Relaxed surfaces of Na2Au3Bi5 (Cmc21)

Miller indices refer to the conventional cell with roughly a = 4.7 Å, b = 29.8 Å, c = 7.9 Å. A slab's termination, or an adsorbate's site, needn't be the most stable one. Unless it was free, the lattice is the bulk crystal's, which may come from another functional.

A (132) slab (24 Au, 40 Bi and 16 Na atoms), relaxed in r2SCAN+rVV10 with the first 38 atoms held:
80
Lattice="12.0288 0 0 5.256 15.371 0 0 0 25.3813" pbc="T T F"
Au 13.554 11.456 10.535
Bi 4.429 11.931 10.551
Au 9.103 6.118 10.849
Bi 6.015 6.362 10.824
Bi 10.674 11.793 10.793
Au 7.233 1.591 10.884
Na 11.82 7.766 10.99
Na 7.558 13.059 11.041
Bi 8.692 8.977 11.206
Na 10.462 2.01 11.285
Bi 1.787 1.016 11.412
Au 13.247 3.746 11.536
Bi 14.937 8.958 11.485
Au 5.788 9.381 11.457
Bi 10.426 15.037 11.468
Na 4.447 3.174 11.637
Bi 13.782 14.319 11.681
Au 16.869 14.509 11.837
Bi 7.801 3.931 12.293
Bi 11.184 5.024 13.088
Au 10.05 10.598 13.374
Bi 12.954 11.073 13.389
Bi 7.17 10.934 13.632
Au 3.729 0.732 13.723
Au 5.599 5.259 13.688
Bi 2.511 5.504 13.663
Na 8.316 6.907 13.829
Na 16.082 12.201 13.88
Bi 5.188 8.118 14.045
Na 6.958 1.152 14.124
Bi 10.312 0.158 14.251
Bi 11.433 8.099 14.324
Au 14.313 8.523 14.295
Bi 6.922 14.179 14.307
Au 9.743 2.887 14.375
Na 0.943 2.316 14.476
Bi 10.278 13.461 14.52
Au 13.365 13.651 14.676
Bi 7.705 12.931 7.399
Bi 6.307 6.517 7.553
Na 3.151 8.704 7.794
Au 5.057 12.182 7.825
Bi 14.234 12.311 7.862
Na 10.931 13.618 7.92
Bi 9.31 7.283 8.254
Bi 12.088 9.968 8.311
Au 10.693 2.149 8.421
Au 12.553 7.18 8.378
Na 2.017 2.765 8.469
Bi 8.51 0.348 8.558
Bi 5.38 1.633 8.576
Bi 6.251 9.547 8.554
Na 8.014 3.836 8.75
Au 4.84 4.359 8.862
Bi 5.369 15.044 8.862
Au 8.744 10.864 8.961
Au 8.347 15.212 9.024
Bi 11.299 4.758 9.337
Bi 2.626 5.826 9.964
Bi 4.295 3.086 15.187
Bi 7.569 4.37 15.982
Au 6.794 9.285 16.16
Au 1.981 4.418 16.297
Bi 9.502 10.052 16.288
Bi 11.044 4.497 16.514
Au 0.179 0.084 16.613
Bi 3.829 9.737 16.555
Na 4.75 6.119 16.822
Na 12.74 11.189 16.837
Au 6.47 1.886 16.864
Bi 13.615 7.284 16.871
Au 10.662 7.4 16.946
Bi 6.668 12.382 16.903
Bi 15.47 13.353 16.923
Na 3.35 0.416 16.993
Bi 11.942 14.493 17.138
Au 9.484 12.897 17.231
Na 9.508 1.526 17.344
Bi 8.004 7.162 17.634
Bi 12.845 2.421 17.965

A (112) slab (24 Au, 40 Bi and 16 Na atoms), relaxed in r2SCAN+rVV10 with the first 35 atoms held:
80
Lattice="12.0288 0 0 1.752 14.7877 0 0 0 25.7991" pbc="T T F"
Au 2.735 1.152 10.587
Na 1.702 14.189 10.673
Na 5.964 0.611 10.795
Bi 2.442 8.699 10.999
Bi 5.056 13.238 10.989
Au 11.567 8.23 11.075
Bi 9.318 1.48 11.295
Bi 8.687 8.609 11.264
Na 5.57 9.9 11.264
Bi 8.439 11.923 11.303
Bi 11.794 11.26 11.65
Au 2.853 11.476 11.767
Bi 0.672 2.705 11.864
Na 9.833 4.695 12.23
Bi 6.705 5.925 12.21
Bi 4.028 3.286 12.337
Au 7.116 3.051 12.408
Au 3.801 6.37 12.378
Bi 0.921 5.96 12.487
Au 6.998 13.402 13.312
Au 11.26 0.855 13.538
Na 10.226 13.891 13.624
Na 2.46 0.314 13.746
Bi 1.552 12.94 13.94
Au 8.063 7.932 14.026
Bi 10.967 8.401 13.95
Bi 5.814 1.182 14.245
Bi 5.183 8.312 14.215
Na 2.066 9.603 14.215
Bi 4.935 11.626 14.254
Bi 8.29 10.962 14.601
Au 11.378 11.179 14.718
Bi 9.197 2.408 14.815
Na 6.329 4.398 15.181
Bi 3.201 5.628 15.161
Bi 5.676 9.083 7.736
Na 5.311 14.432 7.834
Au 2.008 14.027 7.921
Na 9.591 0.876 7.967
Bi 8.681 13.32 8.023
Na 8.929 9.891 8.14
Au 6.456 1.293 8.174
Au 2.975 8.503 8.23
Bi 0.991 1.918 8.338
Na 1.177 5.319 8.305
Bi 12.156 8.653 8.279
Bi 11.914 12.186 8.259
Bi 4.146 2.908 8.746
Bi 3.338 11.484 8.757
Au 6.377 11.642 8.853
Bi 10.165 6.289 9.232
Au 10.809 3.471 9.539
Bi 7.766 3.556 9.458
Bi 4.195 6.094 9.452
Au 6.659 7.411 9.733
Au 10.507 13.653 10.313
Bi 0.757 3.117 15.048
Au 3.617 2.75 15.342
Bi 9.772 5.558 15.352
Au 12.556 6.544 15.39
Au 3.293 13.116 16.34
Au 7.503 0.569 16.586
Na 6.493 13.695 16.695
Na 12.6 14.758 16.795
Bi 7.475 7.891 16.901
Au 4.728 7.336 16.967
Bi 13.237 11.204 17.017
Bi 9.841 12.594 16.952
Bi 2.058 1.009 17.214
Bi 4.733 10.441 17.211
Na 10.602 9.196 17.362
Au 7.494 10.962 17.369
Bi 1.916 7.853 17.534
Au 8.14 5.191 17.581
Bi 5.266 2.378 17.661
Au 11.849 2.805 17.758
Bi 9.063 2.565 18.031
Bi 11.546 5.698 18.047
Na 2.507 4.265 18.32
Bi 5.675 5.355 18.768

A (131) slab (18 Au, 30 Bi and 12 Na atoms), relaxed in r2SCAN+rVV10 with the first 24 atoms held:
60
Lattice="9.026 0 0 3.5023 15.8628 0 0 0 26.9301" pbc="T T F"
Bi 3.718 12.15 11.135
Au 1.467 1.621 11.207
Bi 6.692 14.971 11.292
Bi 2.244 9.09 11.838
Bi 8.87 6.2 12.019
Bi 3.387 15.285 12.188
Bi 5.566 5.353 12.447
Na 9.758 13.004 12.452
Bi 2.225 3.91 12.612
Bi 6.757 11.537 12.823
Na 7.948 2.795 12.934
Au 8.568 9.116 13.001
Bi 5.57 0.347 13.307
Au 4.055 10.711 13.644
Au 4.813 2.971 13.882
Bi 5.897 8.342 13.862
Na 2.911 6.813 14.219
Au 7.305 14.05 14.185
Na 2.268 0.928 14.312
Au 9.483 4.858 14.742
Bi 10.41 10.673 14.802
Au 8.158 0.144 14.873
Bi 4.357 13.494 14.958
Bi 8.935 7.613 15.504
Bi 4.491 10.661 8.092
Au 4.976 7.901 8.421
Bi 2.134 7.944 8.7
Na 11.864 14.149 8.661
Bi 7.62 6.812 8.861
Bi 4.595 5.227 9.078
Bi 8.815 13.013 9.068
Na 1.06 4.209 9.311
Au 10.896 10.993 9.296
Bi 8.002 1.63 9.679
Au 6.308 11.856 9.958
Bi 8.425 9.749 10.083
Au 7.124 4.23 10.248
Au 9.736 15.31 10.521
Na 4.669 2.207 10.65
Na 5.398 8.936 10.924
Au 2.681 6.246 10.955
Bi 6.563 4.72 15.635
Bi 9.984 13.787 15.578
Bi 3.072 3.994 16.149
Na 7.35 10.971 16.084
Bi 8.807 2.444 16.362
Na 5.493 1.453 16.516
Bi 4.191 9.815 16.514
Au 6.341 7.677 16.689
Bi 6.728 14.479 17.076
Au 2.455 1.349 17.172
Au 10.703 8.808 17.459
Bi 3.823 6.747 17.696
Au 4.841 12.376 17.719
Na 3.384 15.077 17.809
Na 9.609 5.518 17.919
Au 9.017 12.814 17.974
Bi 8.103 8.635 18.695
Bi 11.327 11.409 18.712
Bi 7.026 11.476 19.321

A (111) slab (18 Au, 30 Bi and 12 Na atoms), relaxed in r2SCAN+rVV10 with the first 25 atoms held:
60
Lattice="9.026 0 0 1.1674 14.8453 0 0 0 26.2953" pbc="T T F"
Au 2.478 1.276 10.96
Na 5.089 10.119 11.014
Bi 4.403 13.437 11.05
Au 7.148 3.317 11.327
Bi 6.6 6.175 11.385
Bi 2.087 8.789 11.736
Na 10.126 14.248 11.881
Bi 4.201 3.419 12.274
Au 2.635 11.561 12.435
Au 3.898 6.487 12.506
Au 6.991 13.626 12.619
Au 8.411 8.192 12.735
Bi 0.896 2.704 12.898
Bi 8.714 11.213 13.321
Bi 6.581 1.346 13.415
Bi 1.227 5.949 13.532
Bi 5.74 8.44 13.866
Na 3.279 0.345 14.002
Bi 5.409 11.738 14.112
Na 7.267 4.556 14.255
Au 0.143 0.75 14.877
Na 2.754 9.593 14.931
Bi 2.068 12.911 14.968
Au 4.813 2.79 15.245
Bi 4.265 5.648 15.302
Bi 8.832 6.88 7.371
Bi 4.274 9.191 7.603
Na 3.387 14.583 8.104
Au 0.535 4.267 8.173
Bi 6.722 4.379 8.588
Au 6.249 7.382 8.626
Bi 3.126 3.233 8.81
Au 1.753 8.458 8.812
Au 4.813 11.697 8.767
Au 9.563 13.964 9.001
Bi 2 11.466 9.39
Bi 8.988 1.822 9.545
Bi 3.729 6.384 9.519
Bi 8.184 9.12 9.876
Bi 7.425 12.366 9.878
Na 5.62 0.918 10.049
Na 0.68 5.779 10.498
Bi 8.666 8.346 15.606
Na 7.703 13.694 15.634
Bi 2.022 2.844 16.087
Au 9.289 11.1 16.289
Au 1.814 6.646 16.41
Au 4.543 13.049 16.61
Bi 7.439 2.394 16.719
Au 6.331 7.034 16.677
Bi 6.499 10.764 17.17
Bi 4.178 0.801 17.343
Bi 8.453 5.458 17.582
Bi 3.818 8.055 17.799
Na 2.125 14.744 17.825
Bi 2.737 11.133 17.89
Na 5.214 4.433 18.137
Au 7.041 0.05 18.168
Na 9.604 8.6 18.684
Bi 8.593 12.262 18.856

A (041) slab (12 Au, 20 Bi and 8 Na atoms), relaxed in r2SCAN+rVV10 with the first 17 atoms held:
40
Lattice="4.5907 0 0 -2.2953 21.4021 0 0 0 27.1758" pbc="T T F"
Au 2.295 9.591 11.532
Bi 2.295 12.6 11.466
Bi 0 19.278 11.484
Bi 2.295 2.791 11.944
Au 2.295 17.62 12.221
Bi 0 5.502 12.752
Au 0 13.595 12.954
Bi 0 10.57 13.091
Au 2.295 0.331 13.262
Bi 2.295 15.205 13.846
Bi 2.295 7.734 14.005
Bi 2.295 20.234 14.147
Au 2.295 4.701 14.299
Na 0 17.593 14.423
Na 0 2.347 14.458
Na 2.295 11.277 15.443
Au 0 9.08 15.591
Bi 0 0.234 7.679
Bi 2.295 2.358 8.765
Na 2.295 18.615 9.124
Au 0 20.748 9.088
Na 2.295 5.659 9.684
Au 0 3.607 10.332
Bi 0 8.008 10.811
Na 0 0.481 11.009
Bi 0 15.973 11.263
Na 0 6.133 16.128
Bi 0 14.009 16.056
Bi 2.295 0.143 16.274
Bi 2.295 3.368 16.758
Au 2.295 15.645 16.821
Bi 2.295 18.566 17.093
Bi 2.295 8.613 17.213
Au 0 1.743 17.843
Au 2.295 6 18.105
Bi 0 16.519 18.42
Au 0 19.523 18.574
Bi 0 4.548 19.012
Bi 2.295 20.905 19.553
Na 2.295 2.001 19.848
